Relaxed surfaces of La2CuAgSe2O2 (Pccm)

Miller indices refer to the conventional cell with roughly a = 5.8 Å, b = 9.1 Å, c = 5.8 Å. A slab's termination, or an adsorbate's site, needn't be the most stable one. Unless it was free, the lattice is the bulk crystal's, which may come from another functional.

A (121) slab (6 Ag, 6 Cu, 12 La, 12 O and 12 Se atoms), relaxed in r2SCAN with the first 16 atoms held:
48
Lattice="8.2142 0 0 0.0186 12.239 0 0 0 23.2517" pbc="T T F"
O 1.034 2.067 10.865
O 5.141 2.067 10.865
Cu 1.043 8.187 10.865
Ag 5.15 8.187 10.865
Se 1.141 5.662 11.211
Se 5.043 5.525 11.363
La 1.047 12.026 11.572
La 5.156 12.027 11.57
La 3.088 2.969 11.68
La 7.194 2.968 11.681
Se 7.306 9.47 11.889
Se 2.994 9.333 12.04
O 3.083 0.689 12.387
O 7.19 0.689 12.387
Cu 3.092 6.809 12.387
Ag 7.199 6.809 12.387
O 1.055 4.738 7.857
O 5.15 4.795 7.908
Se 5.338 8.255 8.089
Se 1.093 8.166 8.3
Ag 0.871 10.77 8.286
Cu 5.763 10.506 8.369
La 1.046 2.526 8.597
La 5.128 2.574 8.595
La 3.09 5.69 8.631
La 7.253 5.66 8.598
Se 7.069 0.105 8.707
Se 3.072 0.045 8.802
Ag 3.292 9.636 9.189
O 3.083 3.441 9.337
O 7.204 3.436 9.345
Cu 7.338 8.935 9.465
Cu 5.011 6.061 13.786
O 1.052 11.554 13.915
O 5.145 11.56 13.906
Ag 0.843 5.359 14.063
Se 1.045 2.712 14.45
Se 5.262 2.651 14.545
La 1.045 9.306 14.62
La 3.07 0.23 14.655
La 7.202 0.183 14.657
La 5.096 9.336 14.654
Cu 6.586 4.489 14.883
Ag 3.264 4.225 14.966
Se 3.042 6.829 14.952
Se 7.011 6.74 15.163
O 7.2 10.201 15.344
O 3.08 10.258 15.395

A (121) slab with CO added as an adsorbate (6 Ag, 1 C, 6 Cu, 12 La, 13 O and 12 Se atoms), relaxed in r2SCAN with the first 24 atoms held:
50
Lattice="8.2142 0 0 0.0186 12.239 0 0 0 23.2517" pbc="T T F"
O 1.055 4.738 6.607
O 5.15 4.795 6.658
Se 5.338 8.255 6.839
Se 1.093 8.166 7.05
Ag 0.871 10.77 7.036
Cu 5.763 10.506 7.119
La 1.046 2.526 7.347
La 5.128 2.574 7.345
La 7.253 5.66 7.348
La 3.09 5.69 7.381
Se 7.069 0.105 7.457
Se 3.072 0.045 7.552
Ag 3.292 9.636 7.939
O 3.083 3.441 8.087
O 7.204 3.436 8.095
Cu 7.338 8.935 8.215
O 1.034 2.067 9.615
O 5.141 2.067 9.615
Cu 1.043 8.187 9.615
Ag 5.15 8.187 9.615
Se 1.141 5.662 9.961
Se 5.043 5.525 10.113
La 1.047 12.026 10.322
La 5.156 12.027 10.32
La 3.079 2.983 10.463
La 7.19 2.999 10.479
Se 7.303 9.55 10.67
Se 2.994 9.403 10.783
O 3.091 0.687 11.149
O 7.182 0.698 11.133
Ag 7.271 6.875 11.173
Cu 2.589 6.993 11.399
Cu 4.875 6.148 12.403
O 1.037 11.606 12.697
O 5.138 11.595 12.675
Ag 0.747 5.388 12.979
Se 1.033 2.751 13.186
Se 5.244 2.753 13.23
La 7.178 0.232 13.406
La 3.072 0.268 13.413
La 1.015 9.377 13.412
La 5.084 9.375 13.413
Ag 3.243 4.283 13.724
Se 6.834 6.711 13.841
Se 3.005 6.875 13.791
O 7.18 10.25 14.123
O 3.07 10.299 14.162
Cu 6.677 4.345 14.337
C 7.326 3.923 15.981
O 7.745 3.674 17.011

A (121) slab with CO added as an adsorbate (6 Ag, 1 C, 6 Cu, 12 La, 13 O and 12 Se atoms), relaxed in r2SCAN with the first 24 atoms held:
50
Lattice="8.2142 0 0 0.0186 12.239 0 0 0 23.2517" pbc="T T F"
O 1.055 4.738 6.607
O 5.15 4.795 6.658
Se 5.338 8.255 6.839
Se 1.093 8.166 7.05
Ag 0.871 10.77 7.036
Cu 5.763 10.506 7.119
La 1.046 2.526 7.347
La 5.128 2.574 7.345
La 7.253 5.66 7.348
La 3.09 5.69 7.381
Se 7.069 0.105 7.457
Se 3.072 0.045 7.552
Ag 3.292 9.636 7.939
O 3.083 3.441 8.087
O 7.204 3.436 8.095
Cu 7.338 8.935 8.215
O 1.034 2.067 9.615
O 5.141 2.067 9.615
Cu 1.043 8.187 9.615
Ag 5.15 8.187 9.615
Se 1.141 5.662 9.961
Se 5.043 5.525 10.113
La 1.047 12.026 10.322
La 5.156 12.027 10.32
La 3.074 2.975 10.461
La 7.197 2.988 10.478
Se 7.302 9.526 10.677
Se 2.992 9.406 10.789
O 3.094 0.683 11.142
O 7.187 0.703 11.124
Ag 7.26 6.833 11.291
Cu 2.454 7.024 11.44
Cu 4.728 6.212 12.319
O 1.044 11.606 12.697
O 5.139 11.611 12.683
Ag 0.702 5.342 13.118
Se 1.09 2.752 13.152
Se 5.248 2.699 13.29
La 7.195 0.235 13.431
La 3.069 0.27 13.414
La 1.011 9.388 13.431
La 5.085 9.404 13.427
Cu 6.235 4.72 13.644
Ag 3.273 4.306 13.736
Se 3 6.901 13.805
Se 6.931 6.855 13.997
O 7.181 10.262 14.142
O 3.07 10.311 14.181
C 7.508 1.957 15.858
O 7.607 2.755 16.647

A (121) slab (6 Ag, 6 Cu, 12 La, 12 O and 12 Se atoms), relaxed in r2SCAN with the first 24 atoms held:
48
Lattice="8.2142 0 0 0.0186 12.239 0 0 0 23.2517" pbc="T T F"
O 1.055 4.738 6.607
O 5.15 4.795 6.658
Se 5.338 8.255 6.839
Se 1.093 8.166 7.05
Ag 0.871 10.77 7.036
Cu 5.763 10.506 7.119
La 1.046 2.526 7.347
La 5.128 2.574 7.345
La 7.253 5.66 7.348
La 3.09 5.69 7.381
Se 7.069 0.105 7.457
Se 3.072 0.045 7.552
Ag 3.292 9.636 7.939
O 3.083 3.441 8.087
O 7.204 3.436 8.095
Cu 7.338 8.935 8.215
O 1.034 2.067 9.615
O 5.141 2.067 9.615
Cu 1.043 8.187 9.615
Ag 5.15 8.187 9.615
Se 1.141 5.662 9.961
Se 5.043 5.525 10.113
La 1.047 12.026 10.322
La 5.156 12.027 10.32
La 3.072 2.977 10.464
La 7.197 2.996 10.477
Se 7.3 9.527 10.678
Se 2.991 9.407 10.79
O 3.095 0.682 11.141
O 7.186 0.7 11.131
Ag 7.265 6.831 11.292
Cu 2.45 7.02 11.446
Cu 4.733 6.207 12.327
O 1.04 11.611 12.695
O 5.142 11.618 12.682
Ag 0.693 5.335 13.146
Se 1.079 2.745 13.154
Se 5.248 2.694 13.302
La 7.193 0.247 13.412
La 3.068 0.282 13.413
La 1.011 9.396 13.432
La 5.084 9.412 13.43
Ag 3.267 4.301 13.737
Cu 6.234 4.713 13.666
Se 2.996 6.902 13.804
Se 6.918 6.859 13.994
O 7.18 10.283 14.144
O 3.069 10.32 14.18

A (121) slab (6 Ag, 6 Cu, 12 La, 12 O and 12 Se atoms), relaxed in HSE06+D4 with the first 24 atoms held:
48
Lattice="8.2142 0 0 0.0186 12.239 0 0 0 23.2517" pbc="T T F"
O 1.055 4.738 6.607
O 5.15 4.795 6.658
Se 5.338 8.255 6.839
Se 1.093 8.166 7.05
Ag 0.871 10.77 7.036
Cu 5.763 10.506 7.119
La 1.046 2.526 7.347
La 5.128 2.574 7.345
La 7.253 5.66 7.348
La 3.09 5.69 7.381
Se 7.069 0.105 7.457
Se 3.072 0.045 7.552
Ag 3.292 9.636 7.939
O 3.083 3.441 8.087
O 7.204 3.436 8.095
Cu 7.338 8.935 8.215
O 1.034 2.067 9.615
O 5.141 2.067 9.615
Cu 1.043 8.187 9.615
Ag 5.15 8.187 9.615
Se 1.141 5.662 9.961
Se 5.043 5.525 10.113
La 1.047 12.026 10.322
La 5.156 12.027 10.32
La 3.074 2.955 10.441
La 7.196 2.969 10.452
Se 3.014 9.441 10.749
Se 7.299 9.55 10.652
O 3.096 0.667 11.117
O 7.188 0.679 11.106
Ag 7.262 6.874 11.124
Cu 2.729 7.015 11.262
Cu 4.914 6.196 12.389
O 5.147 11.599 12.647
O 1.047 11.596 12.653
Ag 0.814 5.389 12.845
Se 1.065 2.744 13.103
Se 5.242 2.665 13.222
La 1.031 9.367 13.347
La 3.071 0.249 13.363
La 7.197 0.211 13.361
La 5.096 9.391 13.365
Cu 6.446 4.573 13.623
Ag 3.276 4.276 13.698
Se 3.021 6.883 13.713
Se 6.97 6.807 13.829
O 7.196 10.244 14.059
O 3.078 10.29 14.097

A (121) slab with CO added as an adsorbate (6 Ag, 1 C, 6 Cu, 12 La, 13 O and 12 Se atoms), relaxed in HSE06+D4 with the first 24 atoms held:
50
Lattice="8.2142 0 0 0.0186 12.239 0 0 0 23.2517" pbc="T T F"
O 1.055 4.738 6.607
O 5.15 4.795 6.658
Se 5.338 8.255 6.839
Se 1.093 8.166 7.05
Ag 0.871 10.77 7.036
Cu 5.763 10.506 7.119
La 1.046 2.526 7.347
La 5.128 2.574 7.345
La 7.253 5.66 7.348
La 3.09 5.69 7.381
Se 7.069 0.105 7.457
Se 3.072 0.045 7.552
Ag 3.292 9.636 7.939
O 3.083 3.441 8.087
O 7.204 3.436 8.095
Cu 7.338 8.935 8.215
O 1.034 2.067 9.615
O 5.141 2.067 9.615
Cu 1.043 8.187 9.615
Ag 5.15 8.187 9.615
Se 1.141 5.662 9.961
Se 5.043 5.525 10.113
La 1.047 12.026 10.322
La 5.156 12.027 10.32
La 3.081 2.959 10.44
La 7.19 2.974 10.456
Se 7.299 9.555 10.645
Se 3.013 9.424 10.744
O 3.092 0.668 11.125
O 7.187 0.676 11.109
Ag 7.253 6.885 11.091
Cu 2.881 6.951 11.214
Cu 5.025 6.017 12.479
O 5.147 11.573 12.638
O 1.047 11.581 12.653
Ag 0.85 5.409 12.762
Se 1.03 2.739 13.135
Se 5.243 2.725 13.144
La 1.038 9.335 13.323
La 5.106 9.341 13.333
La 3.078 0.218 13.362
La 7.188 0.186 13.356
Ag 3.239 4.234 13.721
Se 3.055 6.843 13.692
Se 6.983 6.738 13.777
O 7.198 10.214 14.036
Cu 6.76 4.323 14.133
O 3.085 10.255 14.075
C 7.521 3.953 15.801
O 8.052 3.789 16.784
